Relaxed structures: Cmce CoGe2(111) on Fm-3m Na2Se(111)

2 cells of CoGe2(111) on 5 of Na2Se(111), with [01-1] along [1-21]; the film is strained by +4.5% and +4.0% in the plane and −2.8% along its normal. The learned potential PET-MAD placed the film on the substrate, for up to three pairs of terminations. DFT then relaxed up to 6 Å on each side of the interface, with the rest of the substrate held and the rest of the film rigid, and the same atoms of each slab alone.

The interface (32 Co, 64 Ge, 50 Na and 25 Se atoms), relaxed in r2SCAN+rVV10:
171
Lattice="0 8.2494 0 -11.9069 -4.1247 0 0 0 46.08" pbc="T T F"
Na -9.521 -2.748 6.528
Na -11.903 1.377 6.528
Na -7.14 1.377 6.528
Na -2.377 1.377 6.528
Na -4.758 5.501 6.528
Se -11.9 -1.374 7.4
Se -7.138 -1.374 7.4
Se -9.519 2.751 7.4
Se -4.756 2.751 7.4
Se -2.375 6.876 7.4
Na -11.897 -4.118 8.422
Na -9.516 0.006 8.422
Na -4.753 0.006 8.422
Na -7.134 4.131 8.422
Na -2.372 4.131 8.422
Na -7.149 -1.378 10.348
Na -9.531 2.747 10.348
Na -4.768 2.747 10.348
Na -0.005 2.747 10.348
Na -2.387 6.872 10.348
Se -9.525 0 11.323
Se -4.763 0 11.323
Se 0 0 11.323
Se -7.144 4.125 11.323
Se -2.381 4.125 11.323
Na -9.525 -2.75 12.295
Na -7.144 1.375 12.295
Na -2.381 1.375 12.295
Na -4.763 5.5 12.295
Na 0 5.5 12.295
Na -9.525 0 14.24
Na -4.763 0 14.24
Na 0 0 14.24
Na -7.144 4.125 14.24
Na -2.381 4.125 14.24
Se -9.525 -2.75 15.212
Se -7.144 1.375 15.212
Se -2.381 1.375 15.212
Se -4.763 5.5 15.212
Se 0 5.5 15.212
Na -7.144 -1.375 16.184
Na -9.525 2.75 16.184
Na -4.763 2.75 16.184
Na 0 2.75 16.184
Na -2.381 6.875 16.184
Na -9.525 -2.75 18.128
Na -7.144 1.375 18.128
Na -2.381 1.375 18.128
Na -4.763 5.5 18.128
Na 0 5.5 18.128
Se -7.144 -1.375 19.101
Se -9.525 2.75 19.101
Se -4.763 2.75 19.101
Se 0 2.75 19.101
Se -2.381 6.875 19.101
Na -9.497 0.01 20.024
Na -4.746 -0.029 20.043
Na -0.002 0.039 20.03
Na -7.163 4.091 20.089
Na -2.43 4.137 20.076
Na -0.017 2.977 21.859
Na -7.169 -1.438 21.986
Na -4.832 2.716 22.04
Na -9.662 2.72 22.11
Na -2.174 6.732 22.305
Se -9.575 -0.043 22.852
Se -7.13 4.01 22.975
Se -2.392 4.048 22.951
Se -11.887 -3.733 23.108
Se -4.817 -0.213 23.071
Na -2.551 1.433 23.877
Na -9.149 -2.611 23.965
Na -7.681 1.436 24.231
Na -4.739 5.245 24.316
Na -11.891 -0.439 24.814
Ge -11.401 -3.591 25.611
Ge -5.155 0.022 25.575
Ge -5.31 2.536 25.82
Ge -11.138 2.256 25.897
Ge -8.317 -0.797 26.456
Ge -2.317 5.465 26.467
Ge -8.486 3.409 26.638
Ge -2.576 1.323 26.771
Co -9.628 -2.74 26.864
Co -3.549 -0.82 26.973
Co -9.467 1.243 27.001
Co -3.61 3.474 26.961
Co -6.179 -0.843 27.525
Co -0.328 1.39 27.605
Co -6.267 3.463 27.666
Co -0.215 5.334 27.65
Ge -10.698 -0.759 27.805
Ge -4.774 5.439 27.774
Ge -7.311 1.299 28.043
Ge -1.549 3.409 28.147
Ge -7.539 5.47 28.117
Ge -1.39 7.458 28.075
Ge -10.319 4.667 28.949
Ge -4.371 0.041 28.97
Ge -10.293 2.125 28.987
Ge -4.378 2.588 28.976
Ge -6.935 -0.755 29.889
Ge -0.999 1.306 29.946
Ge -1.002 5.435 29.945
Ge -6.97 3.376 29.969
Ge -9.835 -0.745 30.127
Ge -3.899 5.45 30.116
Co -2.374 -0.779 30.328
Co -8.324 1.277 30.31
Co -8.349 -2.804 30.371
Co -2.401 3.38 30.372
Co -10.782 -2.805 31.201
Co -4.83 -0.72 31.215
Co -10.784 1.342 31.215
Co -4.829 3.382 31.201
Ge -3.369 1.312 31.416
Ge -9.322 3.374 31.416
Ge -0.261 3.383 31.645
Ge -6.214 5.445 31.645
Ge -6.223 1.31 31.667
Ge -0.27 7.497 31.667
Ge -8.859 -2.037 32.587
Ge -8.856 0.541 32.581
Ge -2.905 4.15 32.587
Ge -2.903 6.729 32.581
Ge -11.489 -2.809 33.5
Ge -5.543 -0.755 33.523
Ge -11.497 1.307 33.523
Ge -5.536 3.378 33.5
Ge -2.435 1.316 33.749
Ge -8.388 3.378 33.749
Co -6.933 1.309 33.966
Co -0.978 3.346 33.953
Co -6.931 5.408 33.953
Co -0.979 7.496 33.966
Co -9.398 -2.788 34.782
Co -3.432 -0.747 34.767
Co -9.385 1.315 34.767
Co -3.445 3.399 34.782
Ge -7.89 -0.751 35.059
Ge -4.779 1.325 35.148
Ge -10.733 3.387 35.148
Ge -1.937 5.436 35.059
Ge -10.753 -0.746 35.247
Ge -4.8 5.441 35.247
Ge -1.608 0.048 36.218
Ge -7.561 2.11 36.218
Ge -1.548 2.571 36.175
Ge -7.502 4.633 36.175
Ge -10.287 -2.842 37.086
Ge -4.244 -0.711 37.066
Ge -10.198 1.351 37.066
Ge -4.334 3.345 37.086
Co -5.652 1.247 37.317
Co -11.605 3.309 37.317
Ge -7.027 -0.776 37.453
Co -11.531 -0.685 37.494
Ge -1.074 5.411 37.453
Co -5.577 5.502 37.494
Co -8.184 -2.807 38.23
Co -2.231 3.38 38.23
Co -8.116 1.298 38.353
Co -2.162 7.485 38.353
Ge -9.396 -0.727 38.694
Ge -3.443 5.46 38.694
Ge -3.551 1.328 38.809
Ge -9.505 3.39 38.809
Ge -0.556 1.948 38.994
Ge -6.51 4.01 38.994
Ge -6.098 1.644 39.611
Ge -0.145 7.831 39.611

The strained slab of Cmce CoGe2(111) alone (32 Co and 64 Ge atoms), relaxed in r2SCAN+rVV10:
96
Lattice="0 8.2494 0 -11.9069 -4.1247 0 0 0 28" pbc="T T F"
Ge -5.624 -0.347 6.997
Ge -11.232 -3.536 7.176
Ge -11.194 2.161 7.186
Ge -5.398 2.14 7.46
Ge -8.163 -0.71 7.8
Ge -2.341 5.462 7.851
Ge -2.533 1.295 7.959
Ge -8.491 3.401 8.098
Co -3.666 -0.805 8.241
Co -3.681 3.434 8.308
Co -9.528 -2.665 8.382
Co -9.515 1.232 8.39
Co -0.333 1.404 9.047
Co -6.27 3.443 9.136
Co -0.245 5.378 9.059
Ge -10.762 -0.732 9.158
Ge -4.774 5.405 9.151
Co -6.061 -0.793 9.267
Ge -7.376 1.277 9.521
Ge -1.603 3.401 9.506
Ge -1.474 7.494 9.454
Ge -7.467 5.516 9.576
Ge -4.153 0.055 10.367
Ge -10.283 2.127 10.389
Ge -4.291 2.601 10.385
Ge -10.315 4.665 10.377
Ge -1.021 5.441 11.347
Ge -7.019 -0.732 11.429
Ge -1.011 1.311 11.377
Ge -7.006 3.38 11.4
Ge -9.887 -0.738 11.505
Ge -3.88 5.448 11.511
Co -8.389 -2.789 11.794
Co -2.374 -0.765 11.781
Co -8.37 1.295 11.771
Co -2.399 3.37 11.802
Co -10.81 -2.805 12.619
Co -4.858 -0.72 12.632
Co -10.812 1.342 12.632
Co -4.857 3.382 12.619
Ge -3.396 1.312 12.834
Ge -9.35 3.374 12.834
Ge -6.251 1.31 13.085
Ge -0.288 3.383 13.062
Ge -6.242 5.445 13.062
Ge -0.297 7.497 13.085
Ge -8.887 -2.037 14.004
Ge -8.884 0.541 13.998
Ge -2.933 4.15 14.004
Ge -2.931 6.728 13.998
Ge -11.517 -2.809 14.918
Ge -5.571 -0.755 14.941
Ge -11.525 1.307 14.941
Ge -5.564 3.378 14.918
Ge -2.463 1.315 15.166
Ge -8.416 3.378 15.166
Co -6.96 1.308 15.383
Co -1.005 3.345 15.371
Co -6.959 5.408 15.371
Co -1.007 7.495 15.383
Co -9.426 -2.788 16.199
Co -3.46 -0.748 16.184
Co -9.413 1.315 16.184
Co -3.473 3.399 16.199
Ge -7.918 -0.751 16.476
Ge -1.964 5.436 16.476
Ge -4.807 1.325 16.565
Ge -10.761 3.387 16.565
Ge -10.781 -0.747 16.664
Ge -4.828 5.44 16.664
Ge -1.636 0.047 17.636
Ge -7.589 2.11 17.636
Ge -1.576 2.571 17.592
Ge -7.529 4.633 17.592
Ge -10.315 -2.842 18.503
Ge -4.272 -0.711 18.484
Ge -10.226 1.351 18.484
Ge -4.362 3.345 18.503
Co -5.68 1.247 18.735
Co -11.633 3.309 18.735
Ge -7.055 -0.776 18.871
Co -11.559 -0.685 18.912
Ge -1.101 5.411 18.871
Co -5.605 5.502 18.912
Co -8.212 -2.808 19.648
Co -2.259 3.38 19.648
Co -8.144 1.298 19.771
Co -2.19 7.485 19.771
Ge -9.424 -0.727 20.111
Ge -3.471 5.46 20.111
Ge -3.579 1.328 20.227
Ge -9.533 3.39 20.227
Ge -0.584 1.948 20.412
Ge -6.537 4.01 20.412
Ge -6.126 1.644 21.028
Ge -0.173 7.831 21.028

The interface (32 Co, 64 Ge, 50 Na and 25 Se atoms), relaxed in r2SCAN+rVV10:
171
Lattice="0 8.2494 0 -11.9069 -4.1247 0 0 0 46.08" pbc="T T F"
Na -9.521 -2.748 6.768
Na -11.903 1.377 6.768
Na -7.14 1.377 6.768
Na -2.377 1.377 6.768
Na -4.758 5.501 6.768
Se -11.9 -1.374 7.639
Se -7.138 -1.374 7.639
Se -9.519 2.751 7.639
Se -4.756 2.751 7.639
Se -2.375 6.876 7.639
Na -11.897 -4.118 8.662
Na -9.516 0.006 8.662
Na -4.753 0.006 8.662
Na -7.134 4.131 8.662
Na -2.372 4.131 8.662
Na -7.149 -1.378 10.588
Na -9.531 2.747 10.588
Na -4.768 2.747 10.588
Na -0.005 2.747 10.588
Na -2.387 6.872 10.588
Se -9.525 0 11.563
Se -4.763 0 11.563
Se 0 0 11.563
Se -7.144 4.125 11.563
Se -2.381 4.125 11.563
Na -9.525 -2.75 12.535
Na -7.144 1.375 12.535
Na -2.381 1.375 12.535
Na -4.763 5.5 12.535
Na 0 5.5 12.535
Na -9.525 0 14.479
Na -4.763 0 14.479
Na 0 0 14.479
Na -7.144 4.125 14.479
Na -2.381 4.125 14.479
Se -9.525 -2.75 15.452
Se -7.144 1.375 15.452
Se -2.381 1.375 15.452
Se -4.763 5.5 15.452
Se 0 5.5 15.452
Na -7.144 -1.375 16.424
Na -9.525 2.75 16.424
Na -4.763 2.75 16.424
Na 0 2.75 16.424
Na -2.381 6.875 16.424
Na -9.525 -2.75 18.368
Na -7.144 1.375 18.368
Na -2.381 1.375 18.368
Na -4.763 5.5 18.368
Na 0 5.5 18.368
Se -7.144 -1.375 19.34
Se -9.525 2.75 19.34
Se -4.763 2.75 19.34
Se 0 2.75 19.34
Se -2.381 6.875 19.34
Na -9.541 0.025 20.33
Na -4.768 -0.01 20.278
Na -7.147 4.09 20.269
Na -2.398 4.112 20.282
Na -11.882 -4.087 20.361
Na -7.074 -1.494 22.222
Na -2.419 6.865 22.181
Na -4.774 2.688 22.292
Na -9.617 2.807 22.384
Na -0.034 2.905 22.405
Se -7.182 4.063 23.063
Se -2.437 4.18 23.098
Se -4.76 -0.209 23.248
Se -11.821 -3.962 23.526
Se -9.667 0.107 23.507
Na -7.158 1.368 24.234
Na -4.857 5.156 24.325
Na -9.124 -2.614 24.412
Na -2.33 1.655 24.416
Na -1.061 6.056 24.735
Ge -10.252 0.985 25.903
Ge -4.875 2.093 26.03
Ge -10.53 3.568 25.987
Ge -4.467 -0.506 26.098
Ge -7.397 -1.657 26.976
Ge -1.541 4.311 27.006
Ge -1.562 0.263 27.083
Ge -7.392 2.413 27.075
Ge -10.174 -1.786 27.441
Ge -4.266 4.437 27.351
Co -8.791 4.493 27.365
Co -2.856 6.498 27.38
Co -8.7 0.383 27.498
Co -2.876 2.334 27.468
Co -5.317 -1.685 28.134
Co -11.271 0.233 28.057
Co -11.307 4.299 28.116
Co -5.278 2.444 28.404
Ge -9.843 2.347 28.479
Ge -3.904 0.386 28.563
Ge -0.767 2.329 28.714
Ge -6.722 4.483 28.716
Ge -0.751 6.412 28.691
Ge -6.642 0.349 28.778
Ge -9.379 -3.135 29.621
Ge -9.376 -0.432 29.641
Ge -3.393 5.792 29.62
Ge -3.378 3.161 29.678
Ge -0.089 0.284 30.526
Ge -0.073 4.399 30.542
Ge -6.033 -1.767 30.551
Ge -6.095 2.384 30.629
Ge -2.938 0.304 30.847
Ge -8.941 2.366 30.82
Co -7.45 0.274 31.022
Co -1.478 2.364 31.003
Co -7.461 4.436 31
Co -1.473 6.469 30.996
Co -9.886 0.303 31.862
Co -3.934 2.388 31.875
Co -9.887 4.451 31.875
Co -3.932 6.49 31.862
Ge -8.426 -1.767 32.077
Ge -2.472 4.42 32.077
Ge -11.28 -1.769 32.328
Ge -5.317 0.304 32.305
Ge -11.271 2.366 32.305
Ge -5.326 4.418 32.328
Ge -7.962 1.071 33.247
Ge -2.006 1.587 33.241
Ge -7.96 3.65 33.241
Ge -2.009 7.258 33.247
Ge -10.593 0.299 34.16
Ge -4.647 2.353 34.184
Ge -10.601 4.416 34.184
Ge -4.639 6.486 34.16
Ge -7.492 -1.763 34.409
Ge -1.538 4.424 34.409
Co -6.035 0.267 34.614
Co -0.083 2.355 34.626
Co -6.036 4.417 34.626
Co -0.081 6.454 34.614
Co -8.5 0.3 35.446
Co -2.547 6.487 35.446
Co -2.564 2.353 35.453
Co -8.518 4.415 35.453
Ge -0.993 0.289 35.778
Ge -6.946 2.352 35.778
Ge -9.876 -1.763 35.911
Ge -3.896 0.285 35.928
Ge -9.849 2.348 35.928
Ge -3.923 4.424 35.911
Ge -6.569 -0.462 36.796
Ge -0.643 3.114 36.797
Ge -6.597 5.177 36.797
Ge -0.616 5.725 36.796
Ge -9.265 0.284 37.742
Ge -3.311 6.471 37.742
Ge -3.371 2.352 37.769
Ge -9.325 4.414 37.769
Co -10.632 -1.735 38.202
Co -4.643 0.245 38.206
Ge -0.102 0.294 38.247
Co -10.597 2.308 38.206
Ge -6.056 2.356 38.247
Co -4.678 4.452 38.202
Co -7.188 0.237 38.904
Co -1.29 2.41 38.895
Co -7.243 4.473 38.895
Co -1.234 6.424 38.904
Ge -5.771 -1.78 39.129
Ge -11.724 0.282 39.129
Ge -8.531 -1.753 39.39
Ge -2.514 0.269 39.376
Ge -8.467 2.332 39.376
Ge -2.577 4.434 39.39

The strained slab of Cmce CoGe2(111) alone (32 Co and 64 Ge atoms), relaxed in r2SCAN+rVV10:
96
Lattice="0 8.2494 0 -11.9069 -4.1247 0 0 0 26.88" pbc="T T F"
Ge -4.785 -1.1 6.756
Ge -10.739 0.965 6.759
Ge -4.545 1.524 6.848
Ge -10.499 3.59 6.846
Ge -7.328 -1.659 7.589
Ge -1.376 4.527 7.59
Ge -1.538 0.304 7.76
Ge -7.492 2.367 7.759
Co -8.834 0.302 8.09
Co -2.807 2.437 8.132
Co -8.761 4.503 8.13
Co -2.88 6.489 8.091
Ge -10.16 -1.721 8.153
Ge -4.207 4.465 8.154
Co -11.316 -3.752 8.878
Co -5.363 2.434 8.877
Co -5.292 -1.746 9.074
Co -11.245 0.316 9.076
Ge -3.938 0.3 9.129
Ge -9.893 2.364 9.126
Ge -6.726 0.3 9.431
Ge -0.761 2.442 9.426
Ge -6.716 4.506 9.425
Ge -0.773 6.486 9.433
Ge -9.366 -3.086 10.345
Ge -3.415 3.099 10.345
Ge -9.325 -0.413 10.351
Ge -3.374 5.774 10.352
Ge -0.13 0.356 11.24
Ge -6.083 2.418 11.24
Ge -6.106 -1.744 11.331
Ge -0.153 4.443 11.331
Ge -2.979 0.341 11.507
Ge -8.933 2.405 11.505
Co -7.492 0.338 11.708
Co -1.537 2.392 11.72
Co -7.49 4.455 11.719
Co -1.539 6.525 11.708
Co -9.934 0.335 12.558
Co -3.982 2.42 12.571
Co -9.936 4.483 12.571
Co -3.981 6.522 12.558
Ge -8.474 -1.735 12.773
Ge -2.521 4.452 12.773
Ge -11.329 -1.737 13.024
Ge -5.366 0.336 13.001
Ge -11.319 2.398 13.001
Ge -5.375 4.45 13.024
Ge -8.011 1.103 13.943
Ge -2.055 1.619 13.937
Ge -8.008 3.681 13.937
Ge -2.058 7.29 13.943
Ge -10.641 0.331 14.856
Ge -4.696 2.385 14.88
Ge -10.649 4.447 14.88
Ge -4.688 6.518 14.856
Ge -7.54 -1.731 15.105
Ge -1.587 4.456 15.105
Co -6.083 0.299 15.31
Co -0.131 2.386 15.322
Co -6.085 4.449 15.322
Co -0.13 6.486 15.31
Co -8.549 0.332 16.142
Co -2.613 2.385 16.149
Co -8.566 4.447 16.149
Co -2.595 6.519 16.142
Ge -1.041 0.321 16.474
Ge -6.995 2.383 16.474
Ge -9.925 -1.731 16.607
Ge -3.945 0.317 16.624
Ge -9.898 2.38 16.624
Ge -3.971 4.456 16.607
Ge -6.618 -0.43 17.492
Ge -0.692 3.146 17.493
Ge -6.646 5.208 17.493
Ge -0.665 5.757 17.492
Ge -9.313 0.315 18.439
Ge -3.36 6.503 18.439
Ge -3.42 2.384 18.465
Ge -9.373 4.446 18.465
Co -10.68 -1.703 18.898
Co -4.692 0.277 18.902
Ge -0.151 0.326 18.943
Co -10.645 2.34 18.902
Ge -6.104 2.388 18.943
Co -4.727 4.484 18.898
Co -7.236 0.269 19.601
Co -1.338 2.442 19.59
Co -7.292 4.505 19.59
Co -1.283 6.456 19.601
Ge -5.819 -1.748 19.825
Ge -11.773 0.314 19.825
Ge -8.579 -1.721 20.086
Ge -2.562 0.301 20.072
Ge -8.516 2.364 20.072
Ge -2.626 4.466 20.086

The interface (32 Co, 64 Ge, 50 Na and 25 Se atoms), relaxed in r2SCAN+rVV10:
171
Lattice="0 8.2494 0 -11.9069 -4.1247 0 0 0 46.08" pbc="T T F"
Na -9.521 -2.748 6.67
Na -11.903 1.377 6.67
Na -7.14 1.377 6.67
Na -2.377 1.377 6.67
Na -4.758 5.501 6.67
Se -11.9 -1.374 7.542
Se -7.138 -1.374 7.542
Se -9.519 2.751 7.542
Se -4.756 2.751 7.542
Se -2.375 6.876 7.542
Na -11.897 -4.118 8.564
Na -9.516 0.006 8.564
Na -4.753 0.006 8.564
Na -7.134 4.131 8.564
Na -2.372 4.131 8.564
Na -7.149 -1.378 10.49
Na -9.531 2.747 10.49
Na -4.768 2.747 10.49
Na -0.005 2.747 10.49
Na -2.387 6.872 10.49
Se -9.525 0 11.465
Se -4.763 0 11.465
Se 0 0 11.465
Se -7.144 4.125 11.465
Se -2.381 4.125 11.465
Na -9.525 -2.75 12.437
Na -7.144 1.375 12.437
Na -2.381 1.375 12.437
Na -4.763 5.5 12.437
Na 0 5.5 12.437
Na -9.525 0 14.382
Na -4.763 0 14.382
Na 0 0 14.382
Na -7.144 4.125 14.382
Na -2.381 4.125 14.382
Se -9.525 -2.75 15.354
Se -7.144 1.375 15.354
Se -2.381 1.375 15.354
Se -4.763 5.5 15.354
Se 0 5.5 15.354
Na -7.144 -1.375 16.326
Na -9.525 2.75 16.326
Na -4.763 2.75 16.326
Na 0 2.75 16.326
Na -2.381 6.875 16.326
Na -9.525 -2.75 18.27
Na -7.144 1.375 18.27
Na -2.381 1.375 18.27
Na -4.763 5.5 18.27
Na 0 5.5 18.27
Se -7.144 -1.375 19.242
Se -9.525 2.75 19.242
Se -4.763 2.75 19.242
Se 0 2.75 19.242
Se -2.381 6.875 19.242
Na -11.902 -4.12 20.192
Na -9.531 -0.002 20.237
Na -4.751 0.006 20.184
Na -7.148 4.116 20.185
Na -2.397 4.114 20.21
Na -7.112 -1.339 22.148
Na -9.526 2.669 22.196
Na -4.753 2.752 22.152
Na -0.058 2.813 22.225
Na -2.377 6.833 22.174
Se -7.13 4.099 23.025
Se -0.006 8.239 23.042
Se -4.719 0.009 23.052
Se -9.553 0.014 23.305
Se -2.438 4.083 23.338
Na -9.545 -2.792 23.641
Na -2.332 1.236 24.06
Na -6.933 1.39 24.105
Na -4.929 5.591 24.091
Na -0.092 5.617 24.406
Ge -2.894 3.397 26.11
Ge -2.944 -0.878 26.243
Ge -8.928 1.212 26.242
Ge -11.652 -2.963 26.371
Ge -8.816 -2.986 26.354
Ge -5.675 3.333 26.42
Co -10.15 -0.963 26.587
Co -4.243 1.305 26.558
Co -10.193 3.299 26.673
Co -4.212 5.347 26.777
Ge -5.411 -0.81 27.274
Co -6.767 1.267 27.327
Co -0.789 3.21 27.323
Co -0.806 7.402 27.323
Ge -11.34 1.17 27.355
Co -6.721 5.318 27.395
Ge -8.085 -0.843 27.824
Ge -2.189 1.224 27.802
Ge -2.096 5.309 27.846
Ge -8.107 3.252 27.882
Ge -10.792 -1.623 28.734
Ge -4.854 1.911 28.741
Ge -10.819 4.008 28.784
Ge -4.848 4.523 28.821
Ge -1.542 3.234 29.648
Ge -1.576 7.402 29.63
Ge -7.519 1.197 29.651
Ge -7.504 5.32 29.685
Ge -4.474 -0.876 29.782
Ge -10.422 1.191 29.796
Co -8.89 -0.86 30.091
Co -2.945 1.19 30.101
Co -8.896 3.268 30.131
Co -2.92 5.306 30.103
Co -11.341 -0.887 30.935
Co -11.367 3.243 30.945
Co -5.402 1.199 30.951
Co -5.385 5.313 30.957
Ge -9.891 -2.939 31.158
Ge -3.937 3.248 31.158
Ge -6.782 -0.868 31.386
Ge -0.838 1.184 31.409
Ge -6.792 3.246 31.409
Ge -0.829 5.319 31.386
Ge -9.427 -0.101 32.329
Ge -3.471 0.415 32.323
Ge -9.425 2.477 32.323
Ge -3.474 6.086 32.329
Ge -0.151 3.252 33.242
Ge -6.104 5.314 33.242
Ge -6.112 1.181 33.265
Ge -0.159 7.368 33.265
Ge -8.957 -2.936 33.491
Ge -3.003 3.251 33.491
Co -7.5 -0.906 33.695
Co -1.548 1.182 33.708
Co -7.501 3.245 33.708
Co -1.546 5.282 33.695
Co -9.948 -0.859 34.537
Co -4.008 1.167 34.532
Co -9.961 3.23 34.532
Co -3.995 5.328 34.537
Ge -8.461 1.176 34.777
Ge -2.508 7.363 34.777
Ge -11.312 -2.926 34.931
Ge -5.359 3.261 34.931
Ge -5.363 -0.896 34.99
Ge -11.317 1.167 34.99
Ge -8.089 -1.615 35.916
Ge -2.154 1.94 35.902
Ge -8.107 4.003 35.902
Ge -2.136 4.572 35.916
Ge -4.729 1.195 36.836
Ge -10.682 3.258 36.836
Ge -10.681 -0.897 36.876
Ge -4.728 5.29 36.876
Co -6.139 -0.932 37.239
Ge -7.566 1.195 37.17
Co -0.202 1.208 37.155
Co -6.156 3.27 37.155
Co -0.186 5.255 37.239
Ge -1.612 7.382 37.17
Co -2.648 1.219 38.144
Ge -1.309 3.24 38.105
Co -8.602 3.281 38.144
Ge -7.263 5.302 38.105
Co -8.613 -0.893 38.153
Co -2.66 5.294 38.153
Ge -4.039 -0.831 38.629
Ge -9.993 1.231 38.629
Ge -10.075 -2.972 38.672
Ge -4.121 3.215 38.672
Ge -6.722 -0.116 39.441
Ge -0.699 0.514 39.44
Ge -6.653 2.577 39.44
Ge -0.769 6.071 39.441

The strained slab of Cmce CoGe2(111) alone (32 Co and 64 Ge atoms), relaxed in r2SCAN+rVV10:
96
Lattice="0 8.2494 0 -11.9069 -4.1247 0 0 0 26.88" pbc="T T F"
Ge -2.93 -0.856 6.849
Ge -8.883 1.206 6.849
Ge -8.844 -2.947 6.857
Ge -2.891 3.24 6.857
Ge -11.626 -2.935 7.048
Ge -5.673 3.252 7.048
Co -10.155 -0.93 7.296
Co -4.242 1.246 7.282
Co -10.196 3.308 7.282
Co -4.202 5.257 7.297
Ge -5.397 -0.874 7.905
Ge -11.351 1.189 7.905
Co -6.755 1.225 7.967
Co -0.775 3.208 7.974
Co -6.728 5.27 7.974
Co -0.802 7.412 7.967
Ge -8.067 -0.874 8.448
Ge -2.114 5.313 8.448
Ge -2.166 1.191 8.468
Ge -8.12 3.253 8.468
Ge -10.782 -1.639 9.402
Ge -4.844 1.932 9.408
Ge -10.798 3.995 9.408
Ge -4.828 4.548 9.402
Ge -7.517 1.194 10.269
Ge -1.527 3.242 10.285
Ge -7.481 5.305 10.285
Ge -1.564 7.381 10.269
Ge -4.471 -0.878 10.401
Ge -10.425 1.184 10.401
Co -8.859 -0.88 10.728
Co -2.923 1.197 10.748
Co -8.876 3.259 10.748
Co -2.905 5.307 10.728
Co -11.322 -0.888 11.571
Co -5.395 1.182 11.577
Co -11.348 3.245 11.577
Co -5.368 5.299 11.571
Ge -9.876 -2.945 11.784
Ge -3.922 3.242 11.784
Ge -6.767 -0.874 12.012
Ge -0.823 1.178 12.035
Ge -6.776 3.24 12.035
Ge -0.814 5.313 12.012
Ge -3.456 0.409 12.948
Ge -9.41 2.472 12.948
Ge -9.412 -0.107 12.954
Ge -3.459 6.08 12.954
Ge -6.097 1.175 13.89
Ge -0.136 3.246 13.867
Ge -6.089 5.308 13.867
Ge -0.143 7.362 13.89
Ge -8.942 -2.941 14.116
Ge -2.988 3.246 14.116
Co -7.484 -0.911 14.32
Co -1.532 1.176 14.333
Co -7.486 3.239 14.333
Co -1.531 5.276 14.32
Co -9.933 -0.865 15.163
Co -3.993 1.161 15.157
Co -9.946 3.224 15.157
Co -3.98 5.322 15.163
Ge -8.446 1.17 15.402
Ge -2.493 7.357 15.402
Ge -11.297 -2.932 15.556
Ge -5.348 -0.901 15.615
Ge -11.302 1.161 15.615
Ge -5.344 3.255 15.556
Ge -8.074 -1.621 16.541
Ge -2.139 1.935 16.527
Ge -8.092 3.997 16.527
Ge -2.121 4.566 16.541
Ge -10.666 -0.903 17.501
Ge -4.714 1.19 17.462
Ge -10.667 3.252 17.462
Ge -4.713 5.284 17.501
Ge -7.551 1.189 17.795
Co -0.187 1.202 17.781
Co -6.141 3.264 17.781
Ge -1.597 7.376 17.795
Co -6.124 -0.938 17.864
Co -0.171 5.249 17.864
Ge -1.294 3.234 18.73
Ge -7.248 5.296 18.73
Co -8.598 -0.899 18.779
Co -2.633 1.213 18.769
Co -8.587 3.275 18.769
Co -2.645 5.288 18.779
Ge -10.06 -2.978 19.297
Ge -4.024 -0.837 19.255
Ge -9.977 1.225 19.255
Ge -4.106 3.209 19.297
Ge -6.707 -0.122 20.066
Ge -0.684 0.509 20.065
Ge -6.638 2.571 20.065
Ge -0.754 6.066 20.066
